Relaxed surfaces of Rb3RhIrI9 (P-6m2)

Miller indices refer to the conventional cell with roughly a = 7.8 Å, c = 20.1 Å. A slab's termination, or an adsorbate's site, needn't be the most stable one. Unless it was free, the lattice is the bulk crystal's, which may come from another functional.

A (10-10) slab (36 I, 4 Ir, 12 Rb and 4 Rh atoms), relaxed in r2SCAN+rVV10 with the first 24 atoms held:
56
Lattice="7.8168 0 0 0 20.0129 0 0 0 29.4391" pbc="T T F"
I 3.908 6.782 12.395
I 3.908 13.231 12.395
Rh 0 1.687 12.463
Rb 0 6.245 12.463
Rb 0 13.768 12.463
Rh 0 18.326 12.463
I 1.893 3.184 13.556
I 5.923 3.184 13.556
I 1.893 16.829 13.556
I 5.923 16.829 13.556
I 0 0 14.573
Rb 3.908 0 14.72
Rb 3.908 10.006 14.72
I 0 10.006 14.897
I 1.896 6.782 15.882
I 5.921 6.782 15.882
I 1.896 13.231 15.882
I 5.921 13.231 15.882
I 3.908 3.184 17.046
Rb 0 3.701 16.976
Ir 0 8.281 16.976
Ir 0 11.732 16.976
Rb 0 16.312 16.976
I 3.908 16.829 17.046
I 3.908 10.006 8.116
Rb 0 10.006 8.269
I 1.999 6.78 9.097
I 5.817 6.78 9.097
I 1.999 13.233 9.097
I 5.817 13.233 9.097
Ir 3.908 8.272 10.185
Ir 3.908 11.741 10.185
I 0 3.203 10.263
I 0 16.81 10.263
Rb 3.908 3.748 10.422
Rb 3.908 16.264 10.422
I 2.116 10.006 11.267
I 5.7 10.006 11.267
I 1.837 0 11.397
I 5.98 0 11.397
I 1.807 10.006 18.018
I 6.01 10.006 18.018
I 2.087 0 18.164
I 5.729 0 18.164
Rb 3.908 6.206 19.015
Rb 3.908 13.807 19.015
I 0 6.773 19.18
I 0 13.239 19.18
Rh 3.908 1.705 19.264
Rh 3.908 18.308 19.264
I 2.003 3.205 20.343
I 5.814 3.205 20.343
I 2.003 16.808 20.343
I 5.814 16.808 20.343
Rb 0 0 21.174
I 3.908 0 21.364

A (11-20) slab (54 I, 6 Ir, 18 Rb and 6 Rh atoms), relaxed in r2SCAN+rVV10:
84
Lattice="13.5391 0 0 0 20.0129 0 0 0 27.5082" pbc="T T F"
I 3.221 0 8.01
I 1.068 3.217 7.969
I 12.478 6.753 7.956
I 10.338 10.006 8.013
I 12.478 13.26 7.956
I 1.068 16.796 7.969
I 0.091 0 9.829
Rh 2.202 1.699 9.826
I 4.412 3.197 9.839
I 9.124 6.784 9.827
Ir 11.337 8.275 9.813
I 13.416 10.006 9.823
Ir 11.337 11.738 9.813
I 9.124 13.229 9.827
I 4.412 16.816 9.839
Rh 2.202 18.314 9.826
Rb 11.463 3.825 9.992
Rb 2.071 6.141 9.997
Rb 7.084 10.006 10.044
Rb 2.071 13.872 9.997
Rb 11.463 16.188 9.992
Rb 6.455 0 10.063
I 10.31 10.006 11.644
I 3.245 0 11.697
I 1.137 3.16 11.792
I 7.92 3.19 11.831
I 5.619 6.787 11.828
I 12.392 6.818 11.784
I 5.619 13.226 11.828
I 12.392 13.195 11.784
I 7.92 16.823 11.831
I 1.137 16.853 11.792
I 10.033 0 11.91
I 3.52 10.006 11.941
I 6.843 0 13.754
Rb 13.525 0 13.754
Rh 8.987 1.693 13.754
I 11.177 3.176 13.754
Rb 4.48 3.659 13.754
Rb 9.052 6.287 13.754
I 2.359 6.798 13.754
Ir 4.552 8.281 13.754
Rb 0.006 10.006 13.754
I 6.658 10.006 13.754
Ir 4.552 11.732 13.754
I 2.359 13.215 13.754
Rb 9.052 13.726 13.754
Rb 4.48 16.354 13.754
I 11.177 16.836 13.754
Rh 8.987 18.32 13.754
I 10.033 0 15.598
I 3.52 10.006 15.567
I 1.137 3.16 15.716
I 7.92 3.19 15.678
I 5.619 6.787 15.68
I 12.392 6.818 15.724
I 5.619 13.226 15.68
I 12.392 13.195 15.724
I 7.92 16.823 15.678
I 1.137 16.853 15.716
I 3.245 0 15.812
I 10.31 10.006 15.865
Rb 6.455 0 17.445
Rb 11.463 3.825 17.517
Rb 2.071 6.141 17.511
Rb 7.084 10.006 17.464
Rb 2.071 13.872 17.511
Rb 11.463 16.188 17.517
I 0.091 0 17.679
Rh 2.202 1.699 17.682
I 4.412 3.197 17.669
I 9.124 6.784 17.681
Ir 11.337 8.275 17.695
I 13.416 10.006 17.685
Ir 11.337 11.738 17.695
I 9.124 13.229 17.681
I 4.412 16.816 17.669
Rh 2.202 18.314 17.682
I 3.221 0 19.498
I 1.068 3.217 19.539
I 10.338 10.006 19.495
I 1.068 16.796 19.539
I 12.478 6.753 19.552
I 12.478 13.26 19.552

A (21-30) slab (90 I, 10 Ir, 30 Rb and 10 Rh atoms), relaxed in r2SCAN+rVV10 with the first 72 atoms held:
140
Lattice="20.0129 0 0 0 20.6813 0 0 0 30.9461" pbc="T T F"
I 3.184 13.249 12.42
I 16.829 13.249 12.42
Rb 3.701 2.954 12.473
Ir 8.281 2.954 12.473
Ir 11.732 2.954 12.473
Rb 16.312 2.954 12.473
I 0 11.127 12.762
I 0 0.595 12.927
I 10.006 0.913 12.866
I 10.006 11.021 13.067
Rh 1.687 19.204 13.326
Rb 6.245 19.204 13.326
Rb 13.768 19.204 13.326
Rh 18.326 19.204 13.326
I 6.782 8.908 13.377
I 13.231 8.908 13.377
I 3.184 17.057 13.739
I 16.829 17.057 13.739
I 3.184 6.625 13.819
I 16.829 6.625 13.819
I 10.006 4.316 14.045
Rb 0 14.772 14.179
Rb 10.006 14.772 14.179
I 0 4.527 14.289
I 6.782 2.238 14.542
I 13.231 2.238 14.542
I 6.782 12.49 14.618
I 13.231 12.49 14.618
Rb 3.701 10.341 15.032
Ir 8.281 10.341 15.032
Ir 11.732 10.341 15.032
Rb 16.312 10.341 15.032
I 3.184 20.635 14.979
I 16.829 20.635 14.979
I 0 18.513 15.32
I 10.006 8.299 15.425
I 0 7.981 15.486
I 10.006 18.407 15.626
Rh 1.687 5.909 15.885
Rb 6.245 5.909 15.885
Rb 13.768 5.909 15.885
Rh 18.326 5.909 15.885
I 6.782 16.294 15.936
I 13.231 16.294 15.936
I 3.184 3.762 16.298
I 16.829 3.762 16.298
I 3.184 14.011 16.377
I 16.829 14.011 16.377
I 10.006 11.702 16.603
Rb 0 1.477 16.738
Rb 10.006 1.477 16.738
I 0 11.914 16.848
I 6.782 9.624 17.1
I 13.231 9.624 17.1
I 6.782 19.876 17.177
I 13.231 19.876 17.177
I 3.184 7.34 17.537
I 16.829 7.34 17.537
Rb 3.701 17.727 17.59
Ir 8.281 17.727 17.59
Ir 11.732 17.727 17.59
Rb 16.312 17.727 17.59
I 0 5.218 17.879
I 0 15.367 18.045
I 10.006 15.685 17.983
I 10.006 5.112 18.185
Rh 1.687 13.295 18.443
Rb 6.245 13.295 18.443
Rb 13.768 13.295 18.443
Rh 18.326 13.295 18.443
I 6.782 2.999 18.494
I 13.231 2.999 18.494
I 10.006 16.825 7.932
I 6.742 14.727 8.292
I 13.271 14.727 8.292
I 3.208 12.604 8.682
I 16.805 12.604 8.682
I 0 10.475 9.132
Rb 10.006 20.464 9.296
I 6.794 18.372 9.472
I 13.219 18.372 9.472
Ir 8.274 16.198 9.891
Ir 11.739 16.198 9.891
Rb 3.797 16.171 10.083
Rb 16.216 16.171 10.083
I 0 13.872 10.345
I 10.006 14.153 10.305
I 10.006 3.623 10.495
Rh 1.706 11.817 10.722
Rh 18.307 11.817 10.722
I 6.791 1.494 10.822
I 13.222 1.494 10.822
Rb 6.15 12.053 10.847
Rb 13.863 12.053 10.847
I 3.223 9.652 11.139
I 16.789 9.652 11.139
I 3.202 19.932 11.247
I 16.811 19.932 11.247
I 10.006 17.563 11.481
I 0 17.812 11.72
Rb 0 7.721 11.764
Rb 10.006 7.215 11.884
I 6.812 15.555 12.031
I 13.2 15.555 12.031
I 6.781 5.121 12.063
I 13.232 5.121 12.063
I 3.169 0.697 18.873
I 16.844 0.697 18.873
I 3.197 11.131 18.854
I 16.816 11.131 18.854
Rb 0 9.031 19.028
Rb 10.006 8.528 19.161
I 10.006 19.095 19.165
I 0 19.339 19.385
I 6.775 16.998 19.673
I 13.238 16.998 19.673
I 6.759 6.596 19.768
I 13.254 6.596 19.768
Rb 3.805 4.199 20.063
Rb 16.208 4.199 20.063
I 3.186 14.756 20.09
I 16.827 14.756 20.09
Ir 8.268 4.43 20.186
Ir 11.744 4.43 20.186
I 0 12.616 20.456
I 0 2.128 20.595
I 10.006 2.401 20.552
Rb 6.166 0.081 20.828
Rb 13.847 0.081 20.828
Rh 1.7 0.047 21.01
Rh 18.313 0.047 21.01
I 3.186 18.559 21.431
I 16.827 18.559 21.431
Rb 0 16.458 21.601
I 10.006 5.753 21.759
I 6.769 3.643 22.234
I 13.244 3.643 22.234
I 3.233 1.509 22.61
I 16.779 1.509 22.61
I 0 20.092 22.991

A (20-21) slab (72 I, 8 Ir, 24 Rb and 8 Rh atoms), relaxed in r2SCAN+rVV10 with the first 56 atoms held:
112
Lattice="7.8168 0 0 3.9084 40.5942 0 0 0 30.9182" pbc="T T F"
I 1.893 2.204 12.34
I 5.923 2.204 12.34
I 7.817 22.484 12.444
Rb 3.908 23.005 12.461
I 3.908 39.49 12.812
I 3.908 12.304 12.871
Rb 7.817 12.822 13.027
I 5.989 19.156 13.028
I 9.644 19.156 13.028
I 5.804 32.584 12.971
I 9.829 32.584 12.971
Rb 7.817 39.465 12.956
Ir 3.908 27.521 13.225
Rh 7.817 17.317 13.787
Ir 3.908 30.924 13.8
Rh 7.817 20.643 14.35
I 5.709 29.049 14.537
I 9.925 29.049 14.537
Rb 3.908 8.737 14.625
I 1.893 15.659 14.615
I 5.923 15.659 14.615
Rb 3.908 35.44 14.564
I 7.817 35.938 14.719
I 7.817 8.708 14.8
Rb 7.817 25.138 15.11
I 3.908 25.679 15.133
I 1.896 5.365 15.233
I 5.921 5.365 15.233
I 5.923 21.937 15.677
I 9.71 21.937 15.677
I 3.908 1.622 15.781
Rb 7.817 2.144 15.798
I 7.817 18.628 16.149
I 3.908 32.037 16.208
I 1.896 11.723 16.308
I 5.921 11.723 16.308
Rb 3.908 18.604 16.293
Rb 7.817 32.555 16.364
I 5.989 38.889 16.365
I 9.644 38.889 16.365
Ir 7.817 6.66 16.562
Ir 7.817 10.062 17.137
Rh 7.817 37.049 17.125
Rh 7.817 40.376 17.687
I 1.801 8.188 17.875
I 6.016 8.188 17.875
Rb 7.817 14.578 17.901
Rb 3.908 28.47 17.962
I 5.923 35.391 17.953
I 9.71 35.391 17.953
I 3.908 15.077 18.057
I 7.817 28.44 18.137
Rb 3.908 4.276 18.447
I 7.817 4.817 18.47
I 5.921 25.097 18.57
I 9.712 25.097 18.57
I 3.908 9.854 8.109
I 3.908 36.927 8.08
Rb 7.817 9.811 8.257
I 2 6.5 8.554
I 5.816 6.5 8.554
I 7.817 2.751 9.058
Rb 3.908 3.276 9.355
I 1.996 12.871 9.619
I 5.821 12.871 9.619
I 5.711 39.973 9.668
I 9.922 39.973 9.668
Ir 3.908 7.802 9.865
Rb 3.908 33.93 10.022
Ir 3.908 11.219 10.438
Rh 3.908 38.12 10.457
Rh 7.817 0.9 10.974
I 2.114 9.334 11.217
I 5.702 9.334 11.217
Rb 3.908 15.609 11.432
I 7.817 16.191 11.364
I 3.908 29.579 11.428
I 5.831 36.526 11.386
I 9.803 36.526 11.386
Rb 7.817 29.435 11.6
Rb 7.817 5.378 11.738
I 3.908 5.987 11.807
I 5.817 26.222 11.902
I 9.817 26.222 11.902
I 2.001 1.09 19.005
I 5.816 1.09 19.005
I 3.908 21.336 19.104
Rb 7.817 21.912 19.167
Rb 3.908 38.485 19.318
Rb 3.908 11.783 19.496
I 5.898 31.433 19.529
I 9.736 31.433 19.529
I 7.817 38.349 19.537
I 7.817 11.182 19.562
I 2.085 18.02 19.684
I 5.732 18.02 19.684
Ir 7.817 26.405 19.931
Rh 3.908 16.164 20.488
Ir 7.817 29.842 20.462
Rb 7.817 34.032 20.904
Rh 3.908 19.522 21.049
I 6.037 27.96 21.227
I 9.597 27.96 21.227
I 1.999 14.506 21.303
I 5.818 14.506 21.303
Rb 3.908 24.036 21.557
I 7.817 24.56 21.856
I 5.813 20.83 22.355
I 9.821 20.83 22.355
Rb 7.817 17.544 22.654
I 3.908 17.495 22.841
I 7.817 31.029 22.846

A (10-11) slab (36 I, 4 Ir, 12 Rb and 4 Rh atoms), relaxed in r2SCAN+rVV10 with the first 22 atoms held:
56
Lattice="7.8168 0 0 3.9084 21.1268 0 0 0 29.5793" pbc="T T F"
Ir 7.817 8.221 12.663
Rb 3.908 2.301 13.042
I 7.817 16.835 13.04
I 1.801 6.254 13.095
I 6.016 6.254 13.095
I 5.923 20.177 13.097
I 9.71 20.177 13.097
I 7.817 2.831 13.15
Rb 3.908 16.789 13.179
Rb 7.817 12.56 14.13
I 3.908 13.027 14.363
I 7.817 8.94 15.217
Rb 3.908 9.427 15.453
Rb 7.817 5.141 16.385
I 3.908 19.059 16.403
I 2.013 1.714 16.453
I 5.804 1.714 16.453
I 5.736 15.681 16.454
I 9.898 15.681 16.454
Rb 7.817 19.571 16.502
I 3.908 5.084 16.553
Rh 3.908 13.744 16.913
I 7.817 15.044 7.964
Rb 7.817 11.769 9.411
I 3.908 0.113 9.945
I 1.9 3.841 10.038
I 5.917 3.841 10.038
I 6.012 17.811 10.012
I 9.622 17.811 10.012
I 7.817 7.255 10.11
Rb 3.908 7.048 10.243
Rb 7.817 0.482 10.314
Rh 7.817 15.853 10.497
I 5.898 14.134 11.162
I 9.736 14.134 11.162
Ir 7.817 4.935 11.534
Rh 7.817 19.104 11.542
I 1.919 9.974 12.079
I 5.898 9.974 12.079
I 5.827 11.985 17.494
I 9.807 11.985 17.494
Ir 3.908 2.79 18.003
Rh 3.908 16.967 18.025
I 1.991 7.817 18.401
I 5.825 7.817 18.401
Ir 3.908 6.099 19.071
Rb 7.817 0.281 19.233
Rb 7.817 14.861 19.311
I 2.127 4.118 19.53
I 5.69 4.118 19.53
I 3.908 14.664 19.498
I 5.806 18.07 19.513
I 9.827 18.07 19.513
I 3.908 0.659 19.608
Rb 3.908 10.179 20.164
I 3.908 6.9 21.611

A (11-21) slab (54 I, 6 Ir, 18 Rb and 6 Rh atoms), relaxed in r2SCAN+rVV10 with the first 44 atoms held:
84
Lattice="13.5391 0 0 6.7695 20.3909 0 0 0 30.437" pbc="T T F"
I 6.592 8.323 12.337
Rb 13.539 8.323 12.337
I 10.081 18.494 12.461
Ir 4.513 10.016 12.667
I 7.933 1.264 12.887
I 1.163 1.24 13.006
I 15.863 11.487 12.955
Rb 9.026 12.014 13.058
Rb 18.052 14.511 13.545
I 5.607 4.795 13.579
I 11.212 15.019 13.644
I 12.377 4.772 13.694
Rh 9.026 16.488 13.931
I 3.473 7.978 14.104
I 6.916 18.144 14.255
Rb 13.539 18.144 14.255
I 10.243 7.919 14.405
Rh 9.026 19.799 14.578
I 5.607 11.124 14.815
I 4.443 0.877 14.865
I 12.377 11.101 14.93
Rb 11.283 1.385 14.964
Rb 2.257 3.882 15.452
I 7.933 14.656 15.503
I 9.094 4.409 15.555
I 14.702 14.633 15.622
Ir 11.283 5.88 15.842
I 10.081 17.793 16.048
Rb 6.77 7.574 16.173
I 13.362 7.574 16.173
I 16.851 17.745 16.297
Ir 11.283 9.267 16.503
I 1.163 0.514 16.723
I 7.933 0.491 16.842
I 9.094 10.738 16.791
Rb 15.796 11.265 16.893
I 12.377 4.046 17.415
Rb 11.283 13.762 17.381
I 5.607 4.023 17.53
I 17.982 14.27 17.48
Rh 15.796 15.739 17.767
I 10.243 7.228 17.94
Rb 6.77 17.394 18.09
I 13.685 17.394 18.09
I 14.812 16.007 7.946
I 16.819 19.259 8.594
I 7.837 2.008 9.144
Rb 16.117 12.991 9.482
I 18.14 15.865 9.825
I 5.664 5.497 9.859
Rh 15.855 17.221 10.065
I 13.722 18.857 10.366
I 3.483 8.668 10.553
Rb 6.545 18.904 10.634
Rh 9.008 0.185 10.688
I 11.212 1.694 10.975
I 5.675 11.854 11.109
Rb 4.69 2.174 11.269
Rb 8.855 4.478 11.711
I 2.31 5.153 11.702
I 14.813 15.408 11.73
I 7.932 15.373 11.783
Ir 4.518 6.617 11.98
I 16.84 18.595 12.227
I 3.491 7.103 18.241
Rh 15.792 19.071 18.447
I 11.226 0.153 18.724
Rb 4.683 0.797 18.707
I 5.491 10.319 18.696
I 12.379 10.374 18.652
Rb 8.845 3.103 19.153
I 14.637 13.893 19.325
I 2.333 3.6 19.443
Ir 4.539 5.096 19.732
Rb 13.772 6.807 19.808
I 16.848 17.047 19.907
I 6.569 6.846 20.055
Ir 4.462 8.51 20.369
I 15.717 9.863 20.607
I 14.649 20.195 20.563
Rb 17.739 12.743 20.952
I 5.71 3.273 21.281
I 3.513 6.447 21.814
I 5.514 9.72 22.49

A (11-22) slab (54 I, 6 Ir, 18 Rb and 6 Rh atoms), relaxed in r2SCAN+rVV10 with the first 36 atoms held:
84
Lattice="13.5391 0 0 0 21.4853 0 0 0 29.0587" pbc="T T F"
Rb 11.283 2.025 12.235
Rb 9.026 12.824 12.257
I 3.473 8.666 12.566
I 3.312 19.398 12.591
I 10.081 19.306 12.827
I 10.243 8.554 12.852
Rb 2.257 4.395 13.161
Rb 4.513 15.194 13.183
I 9.094 4.895 13.356
I 11.212 15.676 13.371
I 1.163 0.855 13.811
I 5.607 11.634 13.828
I 7.933 0.811 13.924
Ir 11.283 6.292 13.902
I 12.377 11.592 13.937
Rh 9.026 17.07 13.916
Rb 6.77 7.899 14.529
I 13.362 7.899 14.529
Rb 0 18.641 14.529
I 6.916 18.641 14.529
I 12.377 4.206 15.122
I 7.933 14.987 15.135
Rh 9.026 20.213 15.143
I 5.607 4.163 15.231
Ir 11.283 9.506 15.157
I 1.163 14.943 15.248
I 11.212 0.122 15.688
I 9.094 10.902 15.702
Rb 4.513 0.603 15.876
Rb 2.257 11.402 15.898
I 10.243 7.244 16.207
I 10.081 17.976 16.232
I 3.473 7.132 16.493
I 3.312 17.884 16.468
Rb 9.026 2.973 16.801
Rb 11.283 13.772 16.823
I 5.527 6.868 7.927
I 1.254 17.623 7.934
Rb 4.209 3.581 8.887
Rb 2.566 14.34 8.897
I 3.305 20.72 9.139
I 3.493 9.971 9.17
I 2.19 6.375 9.735
I 4.581 17.131 9.745
Ir 4.463 7.674 10.226
Rh 2.31 18.439 10.229
I 1.07 2.225 10.266
I 5.705 12.992 10.279
I 0.187 20.005 10.836
I 6.562 9.261 10.854
Rb 0.181 9.171 11.118
Rb 6.588 19.921 11.122
Rh 2.243 0.143 11.457
I 5.495 5.609 11.538
Ir 4.532 10.916 11.477
I 1.268 16.376 11.537
I 12.382 5.577 11.585
I 7.929 16.347 11.597
I 4.464 1.553 11.992
I 2.312 12.321 12.004
I 2.312 3.477 17.055
I 4.464 14.244 17.067
I 5.495 10.189 17.52
I 12.382 10.22 17.474
I 1.268 20.907 17.522
I 7.929 20.936 17.462
Ir 4.532 4.882 17.582
Rh 2.243 15.654 17.602
Rb 0.181 6.626 17.94
Rb 6.588 17.361 17.936
I 6.562 6.537 18.205
I 0.187 17.277 18.223
I 5.705 2.806 18.78
Ir 4.463 8.124 18.832
I 1.07 13.573 18.793
Rh 2.31 18.844 18.829
I 2.19 9.423 19.324
I 4.581 20.152 19.314
I 3.493 5.826 19.889
I 3.305 16.562 19.92
Rb 2.566 1.457 20.162
Rb 4.209 12.217 20.172
I 5.527 8.929 21.132
I 1.254 19.66 21.125

A (0001) slab (18 I, 2 Ir, 6 Rb and 2 Rh atoms), relaxed in r2SCAN+rVV10 with the first 10 atoms held:
28
Lattice="7.8168 0 0 -3.9084 6.7695 0 0 0 33.3688" pbc="T T F"
Rh 3.908 2.257 13.338
I 2.015 1.163 14.835
I 5.802 1.163 14.835
I 3.908 4.443 14.835
Rb 0 4.513 15.352
Rb 3.908 2.257 17.896
I 0 2.324 18.433
I -1.896 5.607 18.433
I 1.896 5.607 18.433
Ir 0 4.513 19.932
I 2.013 1.162 8.425
I 5.804 1.162 8.425
I 3.908 4.445 8.425
Rb 0 4.513 8.396
Rh 3.908 2.257 9.915
Rb 0 0 11.583
I 3.908 0.135 11.635
I 2.071 3.317 11.635
I 5.745 3.317 11.635
Rb 0 0 21.718
I -1.808 3.469 21.665
I 1.808 3.469 21.665
I 0 6.601 21.665
Ir 0 4.513 23.411
I 0 2.321 24.899
I -1.899 5.609 24.899
I 1.899 5.609 24.899
Rb 3.908 2.257 24.972

A (10-11) slab (36 I, 4 Ir, 12 Rb and 4 Rh atoms), relaxed in r2SCAN+rVV10 with the first 17 atoms held:
56
Lattice="7.8168 0 0 3.9084 21.1268 0 0 0 27.7929" pbc="T T F"
Rb 3.908 14.729 12.108
I 7.817 15.196 12.34
I 3.908 11.109 13.194
Rb 7.817 11.596 13.43
I 3.908 0.101 14.38
I 1.896 3.883 14.43
I 5.921 3.883 14.43
Rb 3.908 7.31 14.363
I 5.989 17.85 14.432
I 9.644 17.85 14.432
Rb 7.817 0.614 14.48
I 7.817 7.253 14.531
Rh 7.817 15.914 14.891
I 5.923 14.145 15.447
I 9.71 14.145 15.447
Ir 7.817 4.952 15.947
Rh 7.817 19.11 15.972
I 7.817 2.252 7.914
I 5.728 19.957 7.924
I 9.906 19.957 7.924
I 1.996 6.021 8.019
I 5.821 6.021 8.019
I 3.908 9.389 8.123
Rb 3.908 2.745 8.283
Rb 7.817 9.386 8.268
Rh 3.908 18.048 8.562
I 5.768 16.287 9.034
I 9.866 16.287 9.034
Rh 7.817 0.111 9.481
Ir 3.908 7.088 9.526
I 5.823 12.124 10.082
I 9.81 12.124 10.082
Ir 3.908 10.372 10.636
I 3.908 18.946 10.924
Rb 7.817 4.431 10.982
Rb 7.817 18.879 11.042
I 1.887 1.142 11.051
I 5.929 1.142 11.051
I 3.908 4.976 11.147
I 2.116 8.38 11.105
I 5.701 8.38 11.105
I 1.875 10.024 16.4
I 5.942 10.024 16.4
Ir 7.817 8.26 17.045
Rb 3.908 2.3 17.222
I 1.794 6.28 17.497
I 6.023 6.28 17.497
Rb 3.908 16.632 17.464
I 7.817 16.835 17.46
I 5.902 20.181 17.476
I 9.732 20.181 17.476
I 7.817 2.823 17.553
Rb 7.817 12.704 18.316
I 3.908 13.272 19.152
Rb 3.908 9.751 19.372
I 7.817 9.092 19.596

A (10-10) slab (54 I, 6 Ir, 18 Rb and 6 Rh atoms), relaxed in r2SCAN+rVV10 with the first 32 atoms held:
84
Lattice="7.8168 0 0 0 20.0129 0 0 0 36.2086" pbc="T T F"
I 0 0 14.573
Rb 3.908 0 14.72
Rb 3.908 10.006 14.72
I 0 10.006 14.897
I 1.896 6.782 15.882
I 5.921 6.782 15.882
I 1.896 13.231 15.882
I 5.921 13.231 15.882
I 3.908 3.184 17.046
Rb 0 3.701 16.976
Ir 0 8.281 16.976
Ir 0 11.732 16.976
Rb 0 16.312 16.976
I 3.908 16.829 17.046
I 1.801 10.006 18.016
I 6.016 10.006 18.016
I 2.081 0 18.177
I 5.736 0 18.177
Rh 3.908 1.687 19.233
Rb 3.908 6.245 19.233
I 0 6.782 19.165
I 0 13.231 19.165
Rb 3.908 13.768 19.233
Rh 3.908 18.326 19.233
I 2.015 3.184 20.326
I 5.802 3.184 20.326
I 2.015 16.829 20.326
I 5.802 16.829 20.326
I 3.908 0 21.343
Rb 0 0 21.489
Rb 0 10.006 21.489
I 3.908 10.006 21.666
I 3.908 10.006 8.097
Rb 0 10.006 8.254
I 1.998 6.777 9.097
I 5.819 6.777 9.097
I 1.998 13.236 9.097
I 5.819 13.236 9.097
I 0 3.213 10.247
Ir 3.908 8.277 10.172
Ir 3.908 11.736 10.172
I 0 16.8 10.247
Rb 3.908 3.766 10.447
Rb 3.908 16.247 10.447
I 2.112 10.006 11.248
I 5.705 10.006 11.248
I 1.832 0 11.378
I 5.985 0 11.378
Rh 0 1.695 12.434
Rb 0 6.246 12.448
I 3.908 6.82 12.4
I 3.908 13.193 12.4
Rb 0 13.767 12.448
Rh 0 18.318 12.434
I 1.887 3.184 13.567
I 5.93 3.184 13.567
I 1.887 16.828 13.567
I 5.93 16.828 13.567
I 2.023 6.782 22.644
I 5.794 6.782 22.644
I 2.023 13.231 22.644
I 5.794 13.231 22.644
Rb 3.908 3.699 23.749
Rb 3.908 16.314 23.749
I 0 3.151 23.788
Ir 3.908 8.276 23.774
Ir 3.908 11.736 23.774
I 0 16.862 23.788
I 2.108 10.006 24.814
I 5.709 10.006 24.814
I 1.826 0 24.92
I 5.991 0 24.92
Rb 0 6.189 25.753
Rb 0 13.824 25.753
Rh 0 1.695 26.016
I 3.908 6.759 25.962
I 3.908 13.254 25.962
Rh 0 18.318 26.016
I 1.909 3.196 27.089
I 5.907 3.196 27.089
I 1.909 16.817 27.089
I 5.907 16.817 27.089
Rb 3.908 0 27.928
I 0 0 28.122
